Relaxed structures: P-3m1 Sc2C(0001) on P63mc CdSe(0001)A

7 cells of Sc2C(0001) on 4 of CdSe(0001)A, with [1-540] along [11-20]; the film is strained by −1.5% and −1.5% in the plane and +0.6% along its normal. The learned potential PET-MAD placed the film on the substrate, for up to three pairs of terminations. DFT then relaxed up to 6 Å on each side of the interface, with the rest of the substrate held and the rest of the film rigid, and the same atoms of each slab alone.

The interface (21 C, 28 Cd, 42 Sc and 28 Se atoms), relaxed in r2SCAN+rVV10:
119
Lattice="8.6569 0 0 -4.3285 7.4971 0 0 0 51.2" pbc="T T F"
Cd 6.493 3.735 6.77
Se 2.168 1.248 7.565
Se 6.497 1.343 7.8
Se -0.092 4.949 7.786
Se 4.42 4.94 7.805
Cd 2.167 6.235 8.465
Cd 0.19 2.4 8.767
Cd 4.155 2.378 8.77
Cd -2.165 6.456 8.769
Se 2.164 6.247 11.184
Se 0.008 2.495 11.388
Se 4.32 2.494 11.389
Se -2.165 6.257 11.39
Cd 2.164 1.25 12.194
Cd 6.493 1.25 12.194
Cd 0 4.998 12.194
Cd 4.329 4.998 12.194
Se 2.164 1.25 14.847
Se 6.493 1.25 14.847
Se 0 4.998 14.847
Se 4.329 4.998 14.847
Cd 0 2.499 15.718
Cd 4.329 2.499 15.718
Cd -2.164 6.248 15.718
Cd 2.164 6.248 15.718
Se 0 2.499 18.371
Se 4.329 2.499 18.371
Se -2.164 6.248 18.371
Se 2.164 6.248 18.371
Cd 2.164 1.25 19.243
Cd 6.493 1.25 19.243
Cd 0 4.998 19.243
Cd 4.329 4.998 19.243
Se 2.164 1.25 21.895
Se 6.493 1.25 21.895
Se 0 4.998 21.895
Se 4.329 4.998 21.895
Cd 0 2.499 22.767
Cd 4.329 2.499 22.767
Cd -2.164 6.248 22.767
Cd 2.164 6.248 22.767
Se 2.268 5.974 25.348
Se 0.027 2.455 25.412
Se 4.532 2.503 25.359
Se -2.188 6.288 25.706
Cd 6.571 0.985 26.237
Cd 2.321 1.448 26.218
Cd 0.054 4.954 26.316
Cd 4.321 4.78 26.693
Cd -0.509 1.608 28.523
Cd 5.234 0.389 28.583
Cd -2.233 6.585 28.596
Se 2.53 2.187 28.874
Se 5.776 3.505 28.987
Se 0.243 4.727 28.984
Se 3.409 5.909 28.98
Sc 0.869 2.845 30.922
Sc 3.953 3.917 30.864
Sc -1.611 4.949 30.944
Sc 1.486 6.05 30.933
Sc 3.316 0.679 30.951
Sc 6.405 1.782 30.975
Sc -4.085 7.147 30.965
C 1.493 1.072 32.214
C 4.556 2.133 32.19
C -1.011 3.194 32.213
C 2.078 4.266 32.158
C 5.164 5.336 32.2
C -0.378 6.399 32.214
C 2.726 7.481 32.219
Sc 5.179 0.342 33.417
Sc -0.378 1.415 33.426
Sc 2.717 2.497 33.409
Sc 5.792 3.564 33.422
Sc 0.248 4.624 33.416
Sc 3.331 5.687 33.411
Sc -2.236 6.758 33.415
Sc 1.478 1.042 36.471
Sc 4.569 2.113 36.471
Sc -0.996 3.184 36.471
Sc 2.096 4.255 36.471
Sc 5.188 5.326 36.471
Sc -0.377 6.397 36.471
Sc 2.714 7.468 36.471
C 5.187 0.328 37.715
C -0.378 1.399 37.715
C 2.713 2.47 37.715
C 5.805 3.541 37.715
C 0.24 4.612 37.715
C 3.332 5.683 37.715
C -2.233 6.754 37.715
Sc 3.332 0.686 38.959
Sc 6.423 1.757 38.959
Sc 0.858 2.828 38.959
Sc 3.95 3.899 38.959
Sc -1.615 4.97 38.959
Sc 1.477 6.041 38.959
Sc -4.088 7.113 38.959
Sc 1.5 1.014 41.994
Sc 4.592 2.086 41.994
Sc -0.973 3.157 41.994
Sc 2.119 4.228 41.994
Sc 5.211 5.299 41.994
Sc -0.355 6.37 41.994
Sc 2.737 7.441 41.994
C 5.208 0.3 43.269
C -0.358 1.371 43.269
C 2.734 2.442 43.269
C 5.826 3.513 43.269
C 0.261 4.584 43.269
C 3.353 5.655 43.269
C -2.213 6.726 43.269
Sc 3.354 0.659 44.458
Sc 6.446 1.73 44.458
Sc 0.881 2.801 44.458
Sc 3.973 3.872 44.458
Sc -1.592 4.943 44.458
Sc 1.499 6.014 44.458
Sc -4.066 7.085 44.458

The strained slab of P-3m1 Sc2C(0001) alone (21 C and 42 Sc atoms), relaxed in r2SCAN+rVV10:
63
Lattice="8.6569 0 0 -4.3285 7.4971 0 0 0 26.88" pbc="T T F"
Sc 3.352 0.705 6.744
Sc 6.444 1.776 6.744
Sc 0.879 2.847 6.744
Sc 3.971 3.918 6.744
Sc -1.595 4.989 6.744
Sc 1.497 6.06 6.744
Sc -4.068 7.131 6.744
C 1.503 1.062 7.867
C 4.595 2.133 7.867
C -0.971 3.204 7.867
C 2.121 4.275 7.867
C 5.213 5.346 7.867
C -0.352 6.417 7.867
C 2.739 7.488 7.867
Sc 5.21 0.345 9.197
Sc -0.355 1.416 9.197
Sc 2.737 2.487 9.197
Sc 5.828 3.558 9.197
Sc 0.263 4.629 9.197
Sc 3.355 5.7 9.197
Sc -2.21 6.771 9.197
Sc 1.482 1.055 12.177
Sc 4.574 2.126 12.177
Sc -0.992 3.197 12.177
Sc 2.1 4.268 12.177
Sc 5.192 5.339 12.177
Sc -0.373 6.41 12.177
Sc 2.718 7.481 12.177
C 5.191 0.341 13.422
C -0.374 1.412 13.422
C 2.717 2.483 13.422
C 5.809 3.554 13.422
C 0.244 4.625 13.422
C 3.336 5.696 13.422
C -2.229 6.767 13.422
Sc 3.336 0.699 14.665
Sc 6.428 1.77 14.665
Sc 0.862 2.841 14.665
Sc 3.954 3.912 14.665
Sc -1.611 4.983 14.665
Sc 1.481 6.054 14.665
Sc -4.084 7.126 14.665
Sc 1.505 1.028 17.701
Sc 4.596 2.099 17.701
Sc -0.969 3.17 17.701
Sc 2.123 4.241 17.701
Sc 5.215 5.312 17.701
Sc -0.35 6.383 17.701
Sc 2.741 7.454 17.701
C 5.212 0.313 18.975
C -0.353 1.384 18.975
C 2.738 2.455 18.975
C 5.83 3.526 18.975
C 0.265 4.597 18.975
C 3.357 5.668 18.975
C -2.208 6.739 18.975
Sc 3.359 0.672 20.165
Sc 6.45 1.743 20.165
Sc 0.885 2.814 20.165
Sc 3.977 3.885 20.165
Sc -1.588 4.956 20.165
Sc 1.503 6.027 20.165
Sc -4.062 7.098 20.165

The interface (21 C, 28 Cd, 42 Sc and 28 Se atoms), relaxed in r2SCAN+rVV10:
119
Lattice="8.6569 0 0 -4.3285 7.4971 0 0 0 51.84" pbc="T T F"
Se 2.164 1.189 6.575
Se -0.056 5.033 6.578
Se 4.388 5.036 6.58
Cd 0.44 2.755 7.66
Cd 3.894 2.754 7.654
Cd 2.164 5.75 7.653
Cd -2.161 6.254 7.664
Se 2.164 6.253 10.248
Se -0.002 2.505 10.252
Se 4.327 2.504 10.25
Se -2.165 6.254 10.322
Cd 2.163 1.253 11.143
Cd 6.491 1.254 11.136
Cd -0.002 5.006 11.142
Cd 4.331 5.004 11.142
Se 2.164 1.25 13.791
Se 6.493 1.25 13.791
Se 0 4.998 13.791
Se 4.329 4.998 13.791
Cd 0 2.499 14.663
Cd 4.329 2.499 14.663
Cd -2.164 6.248 14.663
Cd 2.164 6.248 14.663
Se 0 2.499 17.316
Se 4.329 2.499 17.316
Se -2.164 6.248 17.316
Se 2.164 6.248 17.316
Cd 2.164 1.25 18.188
Cd 6.493 1.25 18.188
Cd 0 4.998 18.188
Cd 4.329 4.998 18.188
Se 2.164 1.25 20.84
Se 6.493 1.25 20.84
Se 0 4.998 20.84
Se 4.329 4.998 20.84
Cd 0 2.499 21.712
Cd 4.329 2.499 21.712
Cd -2.164 6.248 21.712
Cd 2.164 6.248 21.712
Se 0 2.499 24.364
Se 4.329 2.499 24.364
Se -2.164 6.248 24.364
Se 2.164 6.248 24.364
Cd 2.207 1.231 25.14
Cd 6.438 1.225 25.188
Cd 0 5.048 25.286
Cd 4.328 4.999 25.385
Se 2.4 1.165 27.745
Cd -0.058 2.199 27.712
Se 6.157 1.158 27.803
Se 0.049 4.818 27.946
Se 4.396 5.161 28.065
Cd 4.212 2.689 29.134
Cd 2.089 6.206 29.165
Cd -1.92 6.273 29.181
Se 0.003 0.94 30.138
Sc 2.015 0.5 31.79
Sc 2.669 3.734 31.827
Sc 5.728 4.826 31.802
Sc 0.156 5.896 31.777
Sc 5.133 1.579 31.856
Sc 3.228 6.956 31.923
Sc -0.445 2.62 31.95
C 3.904 0.164 33.015
C 4.499 3.381 33.049
C -1.089 4.463 32.988
C 6.947 1.241 33.146
C 1.431 2.316 33.063
C 2.007 5.488 33.099
C -3.539 6.56 33.061
Sc 3.271 1.943 34.299
Sc 6.327 3.043 34.327
Sc 0.776 4.092 34.308
Sc 3.87 5.143 34.317
Sc -1.686 6.234 34.289
Sc 1.384 7.276 34.345
Sc 0.188 0.86 34.354
Sc 3.884 0.123 37.343
Sc 6.975 1.194 37.343
Sc 1.41 2.265 37.343
Sc 4.502 3.336 37.343
Sc -1.063 4.407 37.343
Sc 2.029 5.478 37.343
Sc -3.537 6.549 37.343
C 0.173 0.837 38.587
C 3.265 1.907 38.587
C 6.356 2.978 38.587
C 0.791 4.05 38.587
C 3.883 5.121 38.587
C -1.682 6.192 38.587
C 1.41 7.263 38.587
Sc 2.027 0.48 39.83
Sc 5.119 1.551 39.83
Sc -0.447 2.622 39.83
Sc 2.645 3.693 39.83
Sc 5.737 4.764 39.83
Sc 0.172 5.835 39.83
Sc 3.264 6.906 39.83
Sc 3.919 0.129 42.866
Sc 7.011 1.2 42.866
Sc 1.445 2.271 42.866
Sc 4.537 3.342 42.866
Sc -1.028 4.413 42.866
Sc 2.064 5.484 42.866
Sc -3.501 6.556 42.866
C 0.208 0.84 44.141
C 3.3 1.911 44.141
C 6.391 2.982 44.141
C 0.826 4.053 44.141
C 3.918 5.125 44.141
C -1.647 6.196 44.141
C 1.445 7.266 44.141
Sc 2.062 0.486 45.33
Sc 5.154 1.557 45.33
Sc -0.411 2.628 45.33
Sc 2.681 3.699 45.33
Sc 5.772 4.77 45.33
Sc 0.207 5.841 45.33
Sc 3.299 6.912 45.33
